Relaxed structures from a DFT study of Al on Si's site next to interstitial O in Si (Fd-3m)

They can include metastable forms, forms that only their symmetry keeps from distorting, and reference structures, such as a clean host or a free molecule. Many lattices were held, and may come from another functional. Learned potentials proposed many of the starting structures, and made any amorphous part.

A supercell with the defect (1 Al, 1 O and 215 Si atoms, charge +1), relaxed in r2SCAN:
217
Lattice="16.3327 0 0 0 0 16.3327 0 -16.3327 0" pbc="T T T"
Si 11.562 -15.653 0.682
Si 0.688 -15.645 0.687
Si 6.158 -15.644 0.688
Si 3.424 -12.909 0.694
Si 8.852 -12.93 0.678
Si 14.291 -12.924 0.682
Si 0.688 -10.175 0.688
Si 6.128 -10.205 0.682
Si 11.569 -10.214 0.678
Si 3.402 -7.48 0.677
Si 8.843 -7.49 0.683
Si 14.283 -7.521 0.687
Si 0.679 -4.771 0.682
Si 6.119 -4.764 0.678
Si 11.547 -4.785 0.692
Si 3.409 -2.042 0.682
Si 8.812 -2.05 0.687
Si 14.283 -2.05 0.688
Si 4.794 -14.277 2.035
Si 10.208 -14.29 2.043
Si 15.656 -14.282 2.036
Si 7.492 -11.568 2.039
Si 12.93 -11.568 2.043
Si 2.056 -11.538 2.035
Si 10.207 -8.853 2.039
Si 4.765 -8.84 2.039
Si 12.917 -6.155 2.033
Si 2.042 -6.125 2.043
Si 7.48 -6.126 2.039
Si 4.764 -3.403 2.043
Si 10.177 -3.416 2.033
Si 15.649 -3.411 2.037
Si 2.051 -0.677 2.036
Si 12.922 -0.683 2.037
Si 15.652 -8.847 2.057
Si 7.486 -0.681 2.057
Si 8.848 -15.651 3.405
Si 3.428 -15.645 3.375
Si 14.287 -15.649 3.383
Si 0.688 -12.905 3.375
Si 6.141 -12.923 3.412
Si 11.567 -12.929 3.401
Si 3.41 -10.191 3.412
Si 8.849 -10.211 3.404
Si 14.29 -10.209 3.405
Si 0.682 -7.485 3.405
Si 6.122 -7.484 3.404
Si 11.562 -7.502 3.412
Si 3.404 -4.765 3.401
Si 8.831 -4.771 3.412
Si 14.282 -4.79 3.374
Si 11.543 -2.051 3.375
Si 0.684 -2.045 3.383
Si 6.124 -2.043 3.405
Si 2.078 -14.255 4.704
Si 12.894 -3.439 4.703
Si 15.653 -0.68 4.727
Si 7.5 -14.287 4.774
Si 12.933 -14.293 4.751
Si 4.777 -11.555 4.764
Si 10.211 -11.571 4.766
Si 15.667 -11.557 4.75
Si 12.928 -8.86 4.773
Si 2.045 -8.832 4.774
Si 7.486 -8.847 4.761
Si 4.761 -6.122 4.767
Si 10.196 -6.137 4.765
Si 15.638 -6.136 4.75
Si 2.039 -3.4 4.75
Si 7.473 -3.405 4.774
Si 4.776 -0.666 4.75
Si 10.196 -0.694 4.751
Si 0.714 -15.618 6.028
Si 14.256 -2.076 6.026
Si 11.552 -15.653 6.092
Si 6.131 -15.649 6.126
Si 3.413 -12.92 6.115
Si 8.864 -12.932 6.139
Si 14.292 -12.913 6.092
Si 0.684 -10.202 6.126
Si 6.132 -10.2 6.132
Si 11.57 -10.224 6.138
Si 3.401 -7.468 6.14
Si 8.839 -7.494 6.132
Si 14.287 -7.492 6.127
Si 0.679 -4.781 6.092
Si 6.108 -4.763 6.138
Si 11.558 -4.774 6.116
Si 3.42 -2.041 6.092
Si 8.84 -2.045 6.127
Si 15.721 -14.244 7.396
Si 15.582 -3.447 7.397
Si 12.886 -0.75 7.397
Si 2.089 -0.611 7.396
Si 4.774 -14.277 7.479
Si 10.229 -14.308 7.493
Si 2.055 -11.559 7.479
Si 7.495 -11.568 7.488
Si 12.947 -11.589 7.492
Si 10.207 -8.856 7.487
Si 4.765 -8.837 7.488
Si 15.652 -8.847 7.488
Si 2.024 -6.103 7.494
Si 7.477 -6.125 7.488
Si 12.918 -6.134 7.48
Si 4.744 -3.385 7.492
Si 10.199 -3.415 7.48
Si 7.486 -0.68 7.488
Si 14.422 -15.782 8.567
Si 0.55 -1.91 8.565
Si 8.851 -15.657 8.85
Si 3.416 -15.637 8.844
Si 0.696 -12.917 8.843
Si 6.132 -12.924 8.849
Si 3.409 -10.201 8.849
Si 14.296 -10.213 8.849
Si 0.675 -7.481 8.85
Si 11.563 -7.494 8.849
Si 8.839 -4.77 8.849
Si 14.276 -4.777 8.845
Si 11.556 -2.057 8.845
Si 6.119 -2.037 8.85
Si 11.67 -13.031 8.856
Si 8.872 -10.234 8.854
Si 6.098 -7.46 8.854
Si 3.301 -4.662 8.856
O 15.654 -0.679 9.081
Si 13.106 -14.469 10.199
Si 7.492 -14.291 10.206
Si 2.089 -14.243 10.198
Si 10.264 -11.625 10.201
Si 15.661 -11.571 10.208
Si 4.786 -11.547 10.208
Si 12.93 -8.853 10.206
Si 2.042 -8.841 10.206
Si 7.486 -8.847 10.203
Si 4.707 -6.068 10.201
Si 10.186 -6.146 10.209
Si 15.643 -6.123 10.208
Si 7.48 -3.403 10.206
Si 12.883 -3.45 10.201
Si 1.863 -3.225 10.2
Si 4.761 -0.672 10.208
Si 10.21 -0.689 10.208
Al 15.656 -0.688 10.875
Si 11.605 -15.696 11.568
Si 6.127 -15.647 11.569
Si 14.335 -12.968 11.567
Si 3.435 -12.898 11.574
Si 8.865 -12.942 11.566
Si 0.685 -10.206 11.569
Si 6.137 -10.196 11.571
Si 11.58 -10.227 11.565
Si 3.391 -7.468 11.565
Si 8.834 -7.499 11.571
Si 14.285 -7.489 11.569
Si 6.106 -4.753 11.565
Si 11.537 -4.796 11.576
Si 0.636 -4.728 11.569
Si 3.365 -1.998 11.568
Si 8.844 -2.048 11.569
Si 0.856 -15.479 11.753
Si 14.117 -2.217 11.756
Si 4.776 -14.283 12.935
Si 10.237 -14.305 12.911
Si 2.05 -11.557 12.935
Si 7.501 -11.568 12.921
Si 12.943 -11.599 12.91
Si 10.207 -8.863 12.921
Si 4.765 -8.832 12.921
Si 15.652 -8.847 12.925
Si 2.028 -6.096 12.911
Si 7.47 -6.126 12.921
Si 12.922 -6.137 12.937
Si 4.734 -3.389 12.91
Si 10.196 -3.411 12.937
Si 7.486 -0.681 12.925
Si 15.676 -14.235 13.026
Si 15.626 -3.463 13.028
Si 2.099 -0.657 13.028
Si 12.871 -0.706 13.027
Si 8.86 -15.658 14.278
Si 14.295 -15.659 14.317
Si 6.139 -12.922 14.288
Si 11.576 -12.938 14.285
Si 3.411 -10.194 14.288
Si 8.849 -10.211 14.292
Si 14.295 -10.222 14.276
Si 0.675 -7.473 14.277
Si 6.121 -7.483 14.292
Si 11.56 -7.501 14.288
Si 3.395 -4.757 14.285
Si 8.831 -4.773 14.288
Si 0.673 -2.038 14.317
Si 6.111 -2.038 14.276
Si 3.455 -15.629 14.355
Si 0.703 -12.879 14.353
Si 14.268 -4.818 14.355
Si 11.516 -2.065 14.354
Si 7.504 -14.289 15.639
Si 4.774 -11.559 15.645
Si 10.213 -11.574 15.647
Si 12.928 -8.866 15.638
Si 2.044 -8.828 15.638
Si 7.486 -8.847 15.65
Si 4.759 -6.12 15.647
Si 10.197 -6.135 15.645
Si 7.467 -3.405 15.638
Si 2.061 -14.272 15.682
Si 12.928 -14.29 15.658
Si 15.654 -11.535 15.682
Si 15.65 -6.16 15.684
Si 2.043 -3.405 15.658
Si 12.911 -3.421 15.681
Si 4.798 -0.679 15.683
Si 10.174 -0.683 15.683
Si 15.652 -0.681 15.677
